Relaxed surfaces of As2Te3 (R3c)

Miller indices refer to the conventional cell with roughly a = 6.9 Å, c = 24.6 Å. A slab's termination, or an adsorbate's site, needn't be the most stable one. Unless it was free, the lattice is the bulk crystal's, which may come from another functional.

A (0001) slab (8 As and 12 Te atoms), relaxed in r2SCAN+rVV10 with the first 10 atoms held:
20
Lattice="6.9152 0 0 -3.4576 5.9887 0 0 0 27.9143" pbc="T T F"
Te -1.214 2.12 11.212
Te 2.228 3.878 11.212
Te -1.014 5.979 11.212
As 3.458 1.996 12.572
As 0 3.992 12.62
Te 1.014 1.987 15.294
Te -2.244 4.117 15.294
Te 1.23 5.874 15.294
As 0 0 16.702
As 0 3.992 16.654
Te 4.702 0.164 6.989
Te 1.249 1.835 6.989
Te 4.422 3.99 6.989
As 0 0 8.368
As 3.458 1.996 8.386
Te 2.223 0.189 19.516
Te 5.64 1.831 19.516
Te 2.509 3.969 19.516
As 0 0 20.891
As 3.458 1.996 20.949

A (01-18) slab (16 As and 24 Te atoms), relaxed in r2SCAN+rVV10 with the first 16 atoms held:
40
Lattice="6.9152 0 0 0 17.9357 0 0 0 27.2307" pbc="T T F"
Te 2.443 4.702 11.625
Te 4.472 13.67 11.625
As 3.458 7.107 11.923
As 3.458 16.075 11.923
Te 5.686 2.831 12.582
Te 1.23 11.798 12.582
Te 2.244 1.266 13.382
Te 4.671 10.234 13.382
As 3.458 3.574 13.783
As 3.458 12.542 13.783
Te 1.014 8.338 14.351
Te 5.901 17.306 14.351
As 0 1.774 14.649
As 0 10.742 14.649
Te 4.687 6.466 15.308
Te 2.228 15.434 15.308
Te 1.055 4.649 7.529
Te 4.416 2.949 8.154
Te 0.852 1.025 8.822
As 3.198 5.082 8.954
As 6.7 3.337 9.384
Te 4.711 17 9.831
Te 2.17 8.308 10.059
Te 1.274 15.526 10.592
Te 5.781 6.764 10.7
As 0.006 17.78 11.004
As 0.181 8.785 11.729
Te 1.126 4.79 16.182
Te 5.715 13.944 16.191
Te 3.985 2.698 16.423
As 0.029 16.241 16.493
As 6.795 7.028 16.79
As 3.502 5.119 17.245
Te 2.511 12.041 17.18
As 3.462 14.476 17.421
Te 5.729 10.218 18.098
Te 2.314 8.605 18.898
Te 6.316 6.41 19.348
As 3.516 10.905 19.316
As 6.874 8.864 20.039

A (01-15) slab (12 As and 18 Te atoms), relaxed in r2SCAN+rVV10 with the first 13 atoms held:
30
Lattice="6.9152 0 0 3.4576 12.8948 0 0 0 26.1998" pbc="T T F"
Te 4.687 0.788 10.922
As 3.458 8.958 11.269
Te 2.443 6.545 11.487
As 6.915 1.769 11.939
Te 4.671 12.323 12.034
Te 5.686 4.918 12.817
As 3.458 0.193 13.165
Te 7.93 10.674 13.382
As 3.458 5.898 13.835
Te 2.244 3.558 13.93
Te 4.687 9.047 14.713
As 6.915 4.322 15.061
Te 5.901 1.909 15.278
Te 7.983 5.64 7.47
Te 4.425 4.149 8.428
As 3.192 6.393 8.791
Te 9.086 9.738 9.193
Te 0.863 2.427 9.553
As 6.694 4.805 9.571
Te 5.786 8.364 10.161
As 7.102 10.57 10.731
Te 8.032 7.587 15.916
As 6.792 9.907 16.053
Te 2.247 0.384 16.604
Te 3.985 5.595 16.588
As 3.492 8.135 16.885
As 6.92 1.295 17.611
Te 9.195 11.845 17.789
Te 6.272 9.832 18.671
As 6.831 12.383 18.808
